Relaxed crystal structures

RuIrP (F-43m), relaxed in PBEsol:
{"group": "F-43m", "cell": {"a": 5.51}, "sites": [["P", "4a", 0, 0, 0], ["Ru", "4c", 0.25, 0.25, 0.25], ["Ir", "4d", 0.75, 0.75, 0.75]]}

OsIrP (F-43m), relaxed in r2SCAN:
{"group": "F-43m", "cell": {"a": 5.549}, "sites": [["P", "4a", 0, 0, 0], ["Os", "4c", 0.25, 0.25, 0.25], ["Ir", "4d", 0.75, 0.75, 0.75]]}

HfVP (I4/mmm), relaxed in PBEsol:
{"group": "I4/mmm", "cell": {"a": 3.592, "c": 13.649}, "sites": [["Hf", "4e", 0, 0, 0.3249], ["V", "4c", 0, 0.5, 0], ["P", "4e", 0, 0, 0.1258]]}

HfMoP (I4/mmm), relaxed in r2SCAN:
{"group": "I4/mmm", "cell": {"a": 3.762, "c": 13.624}, "sites": [["Hf", "4e", 0, 0, 0.3287], ["Mo", "4c", 0, 0.5, 0], ["P", "4e", 0, 0, 0.1345]]}

TaVP (I4/mmm), relaxed in PBEsol:
{"group": "I4/mmm", "cell": {"a": 3.531, "c": 13.183}, "sites": [["Ta", "4e", 0, 0, 0.3239], ["V", "4c", 0, 0.5, 0], ["P", "4e", 0, 0, 0.1297]]}

TaVP (Pnma), relaxed in PBEsol:
{"group": "Pnma", "cell": {"a": 6.363, "b": 3.362, "c": 7.616}, "sites": [["Ta", "4c", 0.0366, 0.25, 0.167], ["V", "4c", 0.1381, 0.25, 0.5582], ["P", "4c", 0.2625, 0.25, 0.8597]]}
